Relaxed structures: Fm-3m K2O(110) on Pm-3m CsPbCl3(110)

3 cells of K2O(110) on 2 of CsPbCl3(110), with [1-1-2] along [1-10]; the film is strained by +2.6% and +2.6% in the plane and −1.8% along its normal. The learned potential PET-MAD placed the film on the substrate, for up to three pairs of terminations. DFT then relaxed up to 6 Å on each side of the interface, with the rest of the substrate held and the rest of the film rigid, and the same atoms of each slab alone.

The interface (30 Cl, 10 Cs, 54 K, 27 O and 10 Pb atoms), relaxed in r2SCAN+rVV10:
131
Lattice="0 7.9551 0 -11.2503 0 0 0 0 51.2" pbc="T T F"
Cl -8.445 6.743 6.603
Cl -2.82 6.743 6.603
Pb -8.446 4.307 7.696
Pb -2.821 4.307 7.696
Cl -5.628 4.157 8.129
Cl -0.002 4.157 8.129
Cs -5.63 0.031 8.203
Cs -0.005 0.031 8.203
Cl -8.446 1.853 9.615
Cl -2.82 1.853 9.615
Cl -8.435 5.548 10.079
Cl -2.81 5.548 10.079
Pb -8.438 0 11.758
Cl -5.625 0 11.758
Pb -2.813 0 11.758
Cl 0 0 11.758
Cs -5.625 3.978 11.758
Cs 0 3.978 11.758
Cl -8.438 1.989 13.746
Cl -2.813 1.989 13.746
Cl -8.438 5.966 13.746
Cl -2.813 5.966 13.746
Cs -5.625 0 15.735
Cs 0 0 15.735
Pb -8.438 3.978 15.735
Cl -5.625 3.978 15.735
Pb -2.813 3.978 15.735
Cl 0 3.978 15.735
Cl -8.438 1.989 17.724
Cl -2.813 1.989 17.724
Cl -8.438 5.966 17.724
Cl -2.813 5.966 17.724
Pb -8.438 0 19.713
Cl -5.625 0 19.713
Pb -2.813 0 19.713
Cl 0 0 19.713
Cs -5.625 3.978 19.713
Cs 0 3.978 19.713
Cl -8.432 5.557 21.309
Cl -2.878 5.691 21.325
Cl -8.339 1.29 22.245
Cl -2.807 1.584 22.501
Cs -5.879 7.057 23.003
Cs -11.114 7.287 23.028
Cl -10.955 3.548 23.649
Pb -2.407 4.118 24.255
Pb -8.284 3.381 24.597
Cl -5.31 3.96 24.558
Cl -8.605 6.157 25.183
K -3.673 1.158 25.411
O -2.186 3.257 26.123
Cl -1.582 6.889 26.408
O -8.797 2.903 26.614
K -10.821 4.653 26.599
K -0.265 1.665 26.672
K -4.574 6.04 26.802
K -7.817 0.349 26.997
O -5.259 0.527 27.219
K -5.957 2.977 27.377
K -2.307 4.321 28.581
K -3.489 1.48 28.894
O -4.942 4.78 29.038
K -7.808 4.99 28.99
K -9.418 2.113 29.217
O -0.814 2.112 29.2
K -0.045 7.442 29.239
K -5.845 7.337 29.44
O -8.602 7.497 29.373
K -5.601 3.481 31.21
O -4.614 0.841 31.333
O -8.44 3.57 31.256
K -0.069 3.618 31.259
K -3.655 6.106 31.254
K -7.521 0.944 31.399
K -1.846 0.904 31.423
O -0.95 6.219 31.361
K -9.411 6.155 31.455
K -9.347 2.244 33.518
O -0.904 2.246 33.521
K -3.717 2.251 33.517
K -7.467 4.903 33.517
O -4.654 4.898 33.521
K -1.846 4.895 33.518
O -8.404 7.549 33.521
K -5.596 7.547 33.518
K -11.217 7.555 33.517
K -7.467 0.925 35.715
O -4.654 0.92 35.718
K -1.846 0.918 35.715
K -11.217 3.577 35.715
O -8.404 3.572 35.718
K -5.596 3.569 35.715
K -9.347 6.221 35.715
K -3.717 6.229 35.715
O -0.904 6.223 35.718
K -9.347 2.244 37.912
O -0.904 2.246 37.915
K -3.717 2.251 37.912
K -7.467 4.903 37.912
O -4.654 4.898 37.915
K -1.846 4.895 37.912
O -8.404 7.549 37.915
K -5.596 7.547 37.912
K -11.217 7.555 37.912
K -7.467 0.925 40.109
O -4.654 0.92 40.113
K -1.846 0.918 40.109
K -11.217 3.577 40.109
O -8.404 3.572 40.113
K -5.596 3.569 40.109
K -9.347 6.221 40.109
K -3.717 6.229 40.109
O -0.904 6.223 40.113
K -9.359 2.221 42.279
K -3.706 2.268 42.281
K -7.456 4.92 42.281
K -1.859 4.873 42.279
K -5.609 7.524 42.279
K -11.206 7.572 42.281
O -0.91 2.245 42.423
O -4.66 4.897 42.423
O -8.411 7.548 42.423
O -4.659 0.915 44.275
O -8.409 3.567 44.275
O -0.909 6.218 44.275
K -1.91 0.824 44.559
K -7.394 1.021 44.559
K -5.66 3.476 44.559
K -11.144 3.673 44.559
K -9.41 6.128 44.559
K -3.643 6.325 44.559

The strained slab of Fm-3m K2O(110) alone (54 K and 27 O atoms), relaxed in r2SCAN+rVV10:
81
Lattice="0 7.9551 0 -11.2503 0 0 0 0 30.72" pbc="T T F"
K -1.906 0.889 6.563
K -7.393 1.083 6.563
K -5.656 3.54 6.563
K -11.143 3.735 6.563
K -9.406 6.192 6.563
K -3.643 6.387 6.563
O -4.649 0.988 6.831
O -8.399 3.639 6.831
O -0.899 6.291 6.831
O -0.9 2.312 8.661
O -4.65 4.964 8.661
O -8.4 7.616 8.661
K -9.359 2.282 8.813
K -3.693 2.341 8.814
K -1.858 4.934 8.813
K -7.443 4.993 8.814
K -11.193 7.644 8.814
K -5.609 7.586 8.813
K -7.456 0.997 10.957
O -4.652 0.986 11.004
K -1.846 0.975 10.957
K -11.207 3.648 10.957
O -8.402 3.637 11.004
K -5.596 3.627 10.957
K -9.346 6.278 10.957
K -3.706 6.3 10.957
O -0.901 6.289 11.004
K -9.342 2.307 13.152
K -3.713 2.315 13.151
O -0.9 2.31 13.155
K -7.463 4.967 13.151
O -4.65 4.961 13.155
K -1.842 4.959 13.152
K -11.213 7.618 13.151
O -8.4 7.613 13.155
K -5.592 7.611 13.152
K -7.463 0.989 15.349
K -1.842 0.981 15.349
K -11.213 3.641 15.349
K -5.592 3.633 15.349
K -9.342 6.285 15.349
K -3.713 6.293 15.349
O -4.65 0.984 15.352
O -8.4 3.636 15.352
O -0.9 6.287 15.352
K -9.342 2.307 17.546
K -3.713 2.315 17.546
O -0.9 2.31 17.549
K -7.463 4.967 17.546
O -4.65 4.961 17.549
K -1.842 4.959 17.546
K -11.213 7.618 17.546
O -8.4 7.613 17.549
K -5.592 7.611 17.546
K -7.463 0.989 19.743
O -4.65 0.984 19.747
K -1.842 0.981 19.743
K -11.213 3.641 19.743
O -8.4 3.636 19.747
K -5.592 3.633 19.743
K -9.342 6.285 19.743
K -3.713 6.293 19.743
O -0.9 6.287 19.747
K -9.355 2.285 21.913
K -3.702 2.332 21.915
K -1.855 4.937 21.913
K -7.452 4.984 21.915
K -11.202 7.635 21.915
K -5.605 7.588 21.913
O -0.906 2.309 22.057
O -4.656 4.961 22.057
O -8.406 7.612 22.057
O -4.655 0.979 23.909
O -8.405 3.63 23.909
O -0.905 6.282 23.909
K -1.905 0.888 24.193
K -7.389 1.085 24.193
K -5.655 3.54 24.193
K -11.139 3.737 24.193
K -9.405 6.192 24.193
K -3.639 6.389 24.193
